Relaxed structures: Pm-3m BaZrO3(100) on P63mc CuI(10-10)

5 cells of BaZrO3(100) on 3 of CuI(10-10), with [010] along [1-210]; the film is strained by +0.5% and −0.4% in the plane and +0.2% along its normal. The learned potential PET-MAD placed the film on the substrate, for up to three pairs of terminations. DFT then relaxed up to 6 Å on each side of the interface, with the rest of the substrate held and the rest of the film rigid, and the same atoms of each slab alone.

The interface (25 Ba, 30 Cu, 30 I, 75 O and 25 Zr atoms), relaxed in r2SCAN+rVV10:
185
Lattice="4.2159 0 0 0 20.8918 0 0 0 50.4" pbc="T T F"
I 4.066 4.54 6.601
I 4.066 11.504 6.601
I 4.066 18.468 6.601
I 1.643 1.147 7.864
Cu 1.963 3.825 7.876
Cu 3.689 6.647 7.925
I 1.643 8.111 7.864
Cu 1.963 10.789 7.876
Cu 3.689 13.611 7.925
I 1.643 15.075 7.864
Cu 1.963 17.753 7.876
Cu 3.689 20.575 7.925
Cu 2.182 0.07 10.138
Cu 2.182 7.034 10.138
Cu 2.182 13.998 10.138
I 2.102 4.436 10.386
I 2.102 11.4 10.386
I 2.102 18.364 10.386
I 0 0.901 11.548
Cu 0 3.484 11.548
I 0 7.865 11.548
Cu 0 10.448 11.548
I 0 14.829 11.548
Cu 0 17.412 11.548
Cu 0 0.002 13.982
I 0 4.383 13.982
Cu 0 6.966 13.982
I 0 11.347 13.982
Cu 0 13.93 13.982
I 0 18.311 13.982
I 2.108 0.901 15.199
Cu 2.108 3.484 15.199
I 2.108 7.865 15.199
Cu 2.108 10.448 15.199
I 2.108 14.829 15.199
Cu 2.108 17.412 15.199
Cu 2.108 0.002 17.633
I 2.108 4.383 17.633
Cu 2.108 6.966 17.633
I 2.108 11.347 17.633
Cu 2.108 13.93 17.633
I 2.108 18.311 17.633
I 4.214 0.924 18.738
I 4.213 7.883 18.773
I 4.21 14.861 18.752
Cu 4.211 3.519 18.891
Cu 0.007 10.473 18.902
Cu 4.203 17.443 18.874
Cu 4.16 20.751 21.109
Cu 0.001 13.935 21.167
I 0.119 4.46 21.345
Cu 0.001 7.029 21.251
I 0.254 11.385 21.423
I 0.105 18.25 21.415
I 2.086 1.123 22.014
I 2.119 8.136 22.174
I 2.103 14.921 22.224
Cu 2.355 11.305 23.031
Cu 3.035 19.72 23.11
Cu 3.033 3.405 23.17
O 2.664 11.423 24.892
O 2.715 3.216 24.976
Ba 0.71 5.36 25.045
Ba 0.438 13.556 25.009
Ba 0.714 17.563 25.02
O 2.75 19.699 24.952
O 2.867 7.085 25.128
Ba 0.452 9.31 25.053
O 2.907 15.835 25.12
Ba 0.639 1.01 25.166
O 2.729 1.007 26.967
O 2.705 9.37 27.025
O 0.567 11.445 26.993
Zr 2.657 11.45 27.033
O 2.71 13.525 26.992
O 0.635 19.832 27.04
O 0.626 3.074 27.055
Zr 2.743 3.126 27.078
Zr 2.731 7.272 27.102
Zr 2.739 15.627 27.085
Zr 2.75 19.774 27.064
O 2.71 5.171 27.238
O 0.641 7.295 27.155
O 0.652 15.605 27.152
O 2.715 17.734 27.228
O 2.7 11.455 29.144
Ba 0.635 1 29.205
O 2.741 3.029 29.178
Ba 0.628 5.198 29.21
O 2.766 7.312 29.229
Ba 0.614 9.353 29.204
Ba 0.617 13.557 29.198
O 2.775 15.585 29.223
Ba 0.632 17.698 29.199
O 2.747 19.875 29.171
O 2.739 1.005 31.282
O 0.631 3.094 31.282
Zr 2.739 3.094 31.282
O 2.739 5.183 31.282
O 0.631 7.272 31.282
Zr 2.739 7.272 31.282
O 2.739 9.362 31.282
O 0.631 11.451 31.282
Zr 2.739 11.451 31.282
O 2.739 13.54 31.282
O 0.631 15.629 31.282
Zr 2.739 15.629 31.282
O 2.739 17.718 31.282
O 0.631 19.808 31.282
Zr 2.739 19.808 31.282
Ba 0.631 1.005 33.383
O 2.739 3.094 33.383
Ba 0.631 5.183 33.383
O 2.739 7.272 33.383
Ba 0.631 9.362 33.383
O 2.739 11.451 33.383
Ba 0.631 13.54 33.383
O 2.739 15.629 33.383
Ba 0.631 17.718 33.383
O 2.739 19.808 33.383
O 2.739 1.005 35.485
O 0.631 3.094 35.485
Zr 2.739 3.094 35.485
O 2.739 5.183 35.485
O 0.631 7.272 35.485
Zr 2.739 7.272 35.485
O 2.739 9.362 35.485
O 0.631 11.451 35.485
Zr 2.739 11.451 35.485
O 2.739 13.54 35.485
O 0.631 15.629 35.485
Zr 2.739 15.629 35.485
O 2.739 17.718 35.485
O 0.631 19.808 35.485
Zr 2.739 19.808 35.485
Ba 0.631 1.005 37.586
O 2.739 3.094 37.586
Ba 0.631 5.183 37.586
O 2.739 7.272 37.586
Ba 0.631 9.362 37.586
O 2.739 11.451 37.586
Ba 0.631 13.54 37.586
O 2.739 15.629 37.586
Ba 0.631 17.718 37.586
O 2.739 19.808 37.586
O 2.743 1.004 39.671
O 0.632 3.091 39.667
Zr 2.736 3.093 39.66
O 2.743 5.182 39.671
O 0.632 7.27 39.667
Zr 2.736 7.271 39.66
O 2.743 9.36 39.671
O 0.632 11.448 39.667
Zr 2.736 11.45 39.66
O 2.743 13.539 39.671
O 0.632 15.626 39.667
Zr 2.736 15.628 39.66
O 2.743 17.717 39.671
O 0.632 19.805 39.667
Zr 2.736 19.806 39.66
O 2.741 3.093 41.78
O 2.741 7.271 41.78
O 2.741 11.449 41.78
O 2.741 15.628 41.78
O 2.741 19.806 41.78
Ba 0.628 1.002 41.856
Ba 0.628 5.181 41.856
Ba 0.628 9.359 41.856
Ba 0.628 13.537 41.856
Ba 0.628 17.716 41.856
O 2.742 1.002 43.806
O 0.633 3.091 43.773
Zr 2.737 3.09 43.762
O 2.742 5.181 43.806
O 0.633 7.27 43.773
Zr 2.737 7.269 43.762
O 2.742 9.359 43.806
O 0.633 11.448 43.773
Zr 2.737 11.447 43.762
O 2.742 13.537 43.806
O 0.633 15.627 43.773
Zr 2.737 15.625 43.762
O 2.742 17.716 43.806
O 0.633 19.805 43.773
Zr 2.737 19.804 43.762

The strained slab of Pm-3m BaZrO3(100) alone (25 Ba, 75 O and 25 Zr atoms), relaxed in r2SCAN+rVV10:
125
Lattice="4.2159 0 0 0 20.8918 0 0 0 32" pbc="T T F"
O 2.739 3.095 6.602
O 2.739 7.273 6.602
O 2.739 11.451 6.602
O 2.739 15.63 6.602
O 2.739 19.808 6.602
Ba 0.633 1.007 6.751
Ba 0.633 5.185 6.751
Ba 0.633 9.364 6.751
Ba 0.633 13.542 6.751
Ba 0.633 17.72 6.751
Zr 2.74 3.095 8.642
Zr 2.74 7.274 8.642
Zr 2.74 11.452 8.642
Zr 2.74 15.63 8.642
Zr 2.74 19.809 8.642
O 2.74 1.005 8.675
O 0.632 3.093 8.668
O 2.74 5.184 8.675
O 0.632 7.271 8.668
O 2.74 9.362 8.675
O 0.632 11.45 8.668
O 2.74 13.541 8.675
O 0.632 15.628 8.668
O 2.74 17.719 8.675
O 0.632 19.806 8.668
Ba 0.632 1.008 10.817
O 2.74 3.095 10.787
Ba 0.632 5.186 10.817
O 2.74 7.274 10.787
Ba 0.632 9.364 10.817
O 2.74 11.452 10.787
Ba 0.632 13.543 10.817
O 2.74 15.63 10.787
Ba 0.632 17.721 10.817
O 2.74 19.809 10.787
O 2.74 1.007 12.878
O 0.632 3.096 12.878
Zr 2.74 3.096 12.878
O 2.74 5.186 12.878
O 0.632 7.275 12.878
Zr 2.74 7.275 12.878
O 2.74 9.364 12.878
O 0.632 11.453 12.878
Zr 2.74 11.453 12.878
O 2.74 13.542 12.878
O 0.632 15.631 12.878
Zr 2.74 15.631 12.878
O 2.74 17.721 12.878
O 0.632 19.81 12.878
Zr 2.74 19.81 12.878
Ba 0.632 1.007 14.979
O 2.74 3.096 14.979
Ba 0.632 5.186 14.979
O 2.74 7.275 14.979
Ba 0.632 9.364 14.979
O 2.74 11.453 14.979
Ba 0.632 13.542 14.979
O 2.74 15.631 14.979
Ba 0.632 17.721 14.979
O 2.74 19.81 14.979
O 2.74 1.007 17.08
O 0.632 3.096 17.08
Zr 2.74 3.096 17.08
O 2.74 5.186 17.08
O 0.632 7.275 17.08
Zr 2.74 7.275 17.08
O 2.74 9.364 17.08
O 0.632 11.453 17.08
Zr 2.74 11.453 17.08
O 2.74 13.542 17.08
O 0.632 15.631 17.08
Zr 2.74 15.631 17.08
O 2.74 17.721 17.08
O 0.632 19.81 17.08
Zr 2.74 19.81 17.08
Ba 0.632 1.007 19.182
O 2.74 3.096 19.182
Ba 0.632 5.186 19.182
O 2.74 7.275 19.182
Ba 0.632 9.364 19.182
O 2.74 11.453 19.182
Ba 0.632 13.542 19.182
O 2.74 15.631 19.182
Ba 0.632 17.721 19.182
O 2.74 19.81 19.182
O 2.744 1.006 21.267
O 0.634 3.094 21.262
Zr 2.738 3.095 21.256
O 2.744 5.184 21.267
O 0.634 7.272 21.262
Zr 2.738 7.274 21.256
O 2.744 9.363 21.267
O 0.634 11.45 21.262
Zr 2.738 11.452 21.256
O 2.744 13.541 21.267
O 0.634 15.629 21.262
Zr 2.738 15.63 21.256
O 2.744 17.719 21.267
O 0.634 19.807 21.262
Zr 2.738 19.809 21.256
O 2.743 3.095 23.375
O 2.743 7.273 23.375
O 2.743 11.452 23.375
O 2.743 15.63 23.375
O 2.743 19.808 23.375
Ba 0.63 1.004 23.452
Ba 0.63 5.183 23.452
Ba 0.63 9.361 23.452
Ba 0.63 13.54 23.452
Ba 0.63 17.718 23.452
O 2.744 1.004 25.401
O 0.635 3.094 25.369
Zr 2.738 3.092 25.357
O 2.744 5.183 25.401
O 0.635 7.272 25.369
Zr 2.738 7.271 25.357
O 2.744 9.361 25.401
Zr 2.738 11.449 25.357
O 0.635 11.45 25.369
O 2.744 13.54 25.401
O 0.635 15.629 25.369
Zr 2.738 15.627 25.357
O 2.744 17.718 25.401
O 0.635 19.807 25.369
Zr 2.738 19.806 25.357

The interface (25 Ba, 30 Cu, 30 I, 75 O and 25 Zr atoms), relaxed in r2SCAN+rVV10:
185
Lattice="4.2159 0 0 0 20.8918 0 0 0 50.4" pbc="T T F"
I 4.066 4.54 6.56
I 4.066 11.504 6.56
I 4.066 18.468 6.56
I 1.643 1.147 7.823
Cu 1.963 3.825 7.835
I 1.643 8.111 7.823
Cu 1.963 10.789 7.835
I 1.643 15.075 7.823
Cu 1.963 17.753 7.835
Cu 3.689 6.647 7.883
Cu 3.689 13.611 7.883
Cu 3.689 20.575 7.883
Cu 2.182 0.07 10.097
Cu 2.182 7.034 10.097
Cu 2.182 13.998 10.097
I 2.102 4.436 10.345
I 2.102 11.4 10.345
I 2.102 18.364 10.345
I 0 0.901 11.506
Cu 0 3.484 11.506
I 0 7.865 11.506
Cu 0 10.448 11.506
I 0 14.829 11.506
Cu 0 17.412 11.506
Cu 0 0.002 13.94
I 0 4.383 13.94
Cu 0 6.966 13.94
I 0 11.347 13.94
Cu 0 13.93 13.94
I 0 18.311 13.94
I 2.108 0.901 15.157
Cu 2.108 3.484 15.157
I 2.108 7.865 15.157
Cu 2.108 10.448 15.157
I 2.108 14.829 15.157
Cu 2.108 17.412 15.157
Cu 2.108 0.002 17.591
I 2.108 4.383 17.591
Cu 2.108 6.966 17.591
I 2.108 11.347 17.591
Cu 2.108 13.93 17.591
I 2.108 18.311 17.591
I 0.002 7.967 18.643
I 4.211 0.912 18.719
I 0.004 14.875 18.735
Cu 0.001 10.591 18.941
Cu 4.185 17.458 18.859
Cu 4.214 3.497 19.002
Cu 2.106 3.388 20.54
Cu 0.023 7.195 21.092
Cu 0.093 14.087 21.191
Cu 4.094 20.735 21.212
I 0.406 18.273 21.303
I 4.212 4.647 21.386
I 0.051 11.506 21.358
I 2.052 1.165 21.968
I 2.132 8.231 22.061
I 2.198 14.937 22.358
Cu 2.152 10.888 22.85
Cu 3.221 19.2 23.12
O 2.305 19.301 24.739
O 2.214 10.973 24.779
O 0.127 0.495 25.117
Zr 2.21 0.574 25.061
O 0.123 4.69 25.081
Zr 2.228 4.695 25.127
Zr 2.228 8.805 25.07
O 0.11 8.86 25.148
O 0.113 13.089 25.099
Zr 2.222 13.107 25.051
Zr 2.198 17.126 25.093
O 0.127 17.188 25.096
O 2.237 2.602 25.178
O 2.228 6.764 25.238
O 2.229 15.14 25.501
Ba 0.116 2.599 27.046
Ba 0.116 10.956 26.969
Ba 0.101 19.315 27.001
O 2.223 0.386 27.059
O 2.227 4.66 27.097
Ba 0.118 6.789 27.054
O 2.219 9 27.076
O 2.222 12.843 27.059
Ba 0.113 15.104 27.112
O 2.22 17.452 27.062
O 2.223 15.137 29.121
O 0.115 0.513 29.174
Zr 2.221 0.499 29.191
O 2.224 2.59 29.166
O 0.116 4.681 29.205
Zr 2.224 4.688 29.205
O 2.224 6.777 29.159
O 0.115 8.855 29.188
Zr 2.223 8.88 29.189
Zr 2.222 13.02 29.182
O 0.115 13.057 29.186
O 0.114 17.219 29.183
Zr 2.221 17.238 29.19
O 2.223 10.954 29.262
O 2.226 19.315 29.255
O 2.222 0.509 31.27
Ba 0.115 2.598 31.27
O 2.222 4.687 31.27
Ba 0.115 6.776 31.27
O 2.222 8.866 31.27
Ba 0.115 10.955 31.27
O 2.222 13.044 31.27
Ba 0.115 15.133 31.27
O 2.222 17.222 31.27
Ba 0.115 19.311 31.27
O 0.115 0.509 33.371
Zr 2.222 0.509 33.371
O 2.222 2.598 33.371
O 0.115 4.687 33.371
Zr 2.222 4.687 33.371
O 2.222 6.776 33.371
O 0.115 8.866 33.371
Zr 2.222 8.866 33.371
O 2.222 10.955 33.371
O 0.115 13.044 33.371
Zr 2.222 13.044 33.371
O 2.222 15.133 33.371
O 0.115 17.222 33.371
Zr 2.222 17.222 33.371
O 2.222 19.311 33.371
O 2.222 0.509 35.472
Ba 0.115 2.598 35.472
O 2.222 4.687 35.472
Ba 0.115 6.776 35.472
O 2.222 8.866 35.472
Ba 0.115 10.955 35.472
O 2.222 13.044 35.472
Ba 0.115 15.133 35.472
O 2.222 17.222 35.472
Ba 0.115 19.311 35.472
O 0.115 0.509 37.574
Zr 2.222 0.509 37.574
O 2.222 2.598 37.574
O 0.115 4.687 37.574
Zr 2.222 4.687 37.574
O 2.222 6.776 37.574
O 0.115 8.866 37.574
Zr 2.222 8.866 37.574
O 2.222 10.955 37.574
O 0.115 13.044 37.574
Zr 2.222 13.044 37.574
O 2.222 15.133 37.574
O 0.115 17.222 37.574
Zr 2.222 17.222 37.574
O 2.222 19.311 37.574
Ba 0.115 2.597 39.638
Ba 0.115 6.776 39.638
Ba 0.115 10.954 39.638
Ba 0.115 15.132 39.638
Ba 0.115 19.311 39.638
O 2.221 0.507 39.662
O 2.221 4.686 39.662
O 2.221 8.864 39.662
O 2.221 13.043 39.662
O 2.221 17.221 39.662
O 0.113 0.503 41.79
Zr 2.223 0.508 41.813
O 2.219 2.596 41.783
O 0.113 4.681 41.79
Zr 2.223 4.686 41.813
O 2.219 6.774 41.783
O 0.113 8.86 41.79
Zr 2.223 8.865 41.813
O 2.219 10.953 41.783
O 0.113 13.038 41.79
Zr 2.223 13.043 41.813
O 2.219 15.131 41.783
O 0.113 17.216 41.79
Zr 2.223 17.221 41.813
O 2.219 19.309 41.783
Ba 0.122 2.6 43.702
Ba 0.122 6.779 43.702
Ba 0.122 10.957 43.702
Ba 0.122 15.135 43.702
Ba 0.122 19.314 43.702
O 2.213 0.504 43.853
O 2.213 4.682 43.853
O 2.213 8.861 43.853
O 2.213 13.039 43.853
O 2.213 17.217 43.853

The strained slab of Pm-3m BaZrO3(100) alone (25 Ba, 75 O and 25 Zr atoms), relaxed in r2SCAN+rVV10:
125
Lattice="4.2159 0 0 0 20.8918 0 0 0 32" pbc="T T F"
O 0.124 0.513 6.631
Zr 2.228 0.516 6.643
O 2.232 2.603 6.598
O 0.124 4.692 6.631
Zr 2.228 4.694 6.643
O 2.232 6.782 6.598
O 0.124 8.87 6.631
Zr 2.228 8.873 6.643
O 2.232 10.96 6.598
O 0.124 13.049 6.631
Zr 2.228 13.051 6.643
O 2.232 15.139 6.598
O 0.124 17.227 6.631
Zr 2.228 17.229 6.643
O 2.232 19.317 6.598
Ba 0.121 2.606 8.549
Ba 0.121 6.784 8.549
Ba 0.121 10.962 8.549
Ba 0.121 15.141 8.549
Ba 0.121 19.319 8.549
O 2.231 0.515 8.624
O 2.231 4.694 8.624
O 2.231 8.872 8.624
O 2.231 13.05 8.624
O 2.231 17.229 8.624
O 0.122 0.514 10.737
Zr 2.228 0.517 10.744
O 2.23 2.605 10.733
O 0.122 4.692 10.737
Zr 2.228 4.695 10.744
O 2.23 6.784 10.733
O 0.122 8.871 10.737
Zr 2.228 8.873 10.744
O 2.23 10.962 10.733
O 0.122 13.049 10.737
Zr 2.228 13.052 10.744
O 2.23 15.14 10.733
O 0.122 17.227 10.737
Zr 2.228 17.23 10.744
O 2.23 19.319 10.733
O 2.229 0.517 12.818
Ba 0.121 2.607 12.818
O 2.229 4.696 12.818
Ba 0.121 6.785 12.818
O 2.229 8.874 12.818
Ba 0.121 10.963 12.818
O 2.229 13.052 12.818
Ba 0.121 15.142 12.818
O 2.229 17.231 12.818
Ba 0.121 19.32 12.818
O 0.121 0.517 14.919
Zr 2.229 0.517 14.919
O 2.229 2.607 14.919
O 0.121 4.696 14.919
Zr 2.229 4.696 14.919
O 2.229 6.785 14.919
O 0.121 8.874 14.919
Zr 2.229 8.874 14.919
O 2.229 10.963 14.919
O 0.121 13.052 14.919
Zr 2.229 13.052 14.919
O 2.229 15.142 14.919
O 0.121 17.231 14.919
Zr 2.229 17.231 14.919
O 2.229 19.32 14.919
O 2.229 0.517 17.021
Ba 0.121 2.607 17.021
O 2.229 4.696 17.021
Ba 0.121 6.785 17.021
O 2.229 8.874 17.021
Ba 0.121 10.963 17.021
O 2.229 13.052 17.021
Ba 0.121 15.142 17.021
O 2.229 17.231 17.021
Ba 0.121 19.32 17.021
O 0.121 0.517 19.122
Zr 2.229 0.517 19.122
O 2.229 2.607 19.122
O 0.121 4.696 19.122
Zr 2.229 4.696 19.122
O 2.229 6.785 19.122
O 0.121 8.874 19.122
Zr 2.229 8.874 19.122
O 2.229 10.963 19.122
O 0.121 13.052 19.122
Zr 2.229 13.052 19.122
O 2.229 15.142 19.122
O 0.121 17.231 19.122
Zr 2.229 17.231 19.122
O 2.229 19.32 19.122
O 2.228 0.516 21.21
Ba 0.122 2.606 21.186
O 2.228 4.694 21.21
Ba 0.122 6.784 21.186
O 2.228 8.873 21.21
Ba 0.122 10.963 21.186
O 2.228 13.051 21.21
Ba 0.122 15.141 21.186
O 2.228 17.229 21.21
Ba 0.122 19.319 21.186
O 0.119 0.511 23.338
O 2.226 2.604 23.332
O 0.119 4.69 23.338
O 2.226 6.783 23.332
O 0.119 8.868 23.338
O 2.226 10.961 23.332
O 0.119 13.047 23.338
O 2.226 15.14 23.332
O 0.119 17.225 23.338
O 2.226 19.318 23.332
Zr 2.23 0.516 23.361
Zr 2.23 4.695 23.361
Zr 2.23 8.873 23.361
Zr 2.23 13.052 23.361
Zr 2.23 17.23 23.361
Ba 0.129 2.609 25.251
Ba 0.129 6.787 25.251
Ba 0.129 10.966 25.251
Ba 0.129 15.144 25.251
Ba 0.129 19.322 25.251
O 2.22 0.512 25.401
O 2.22 4.691 25.401
O 2.22 8.869 25.401
O 2.22 13.047 25.401
O 2.22 17.226 25.401
